Relaxed structures from a DFT study of the gas-phase ligand exchange MoO2I2 + SiH2Cl2 → MoH(O)2I + SiHCl2I

They can include metastable forms and fragments. Learned potentials proposed many of the starting structures.

A free molecule (2 Cl, 1 H, 1 I and 1 Si atoms, singlet), relaxed in ωB97X-D3(BJ):
5
pbc="F F F"
Cl 0.99 1.481 -0.953
Si -0.124 0.026 -0.079
H -1.549 0.325 -0.279
Cl 0.309 -1.757 -0.95
I 0.374 -0.076 2.261
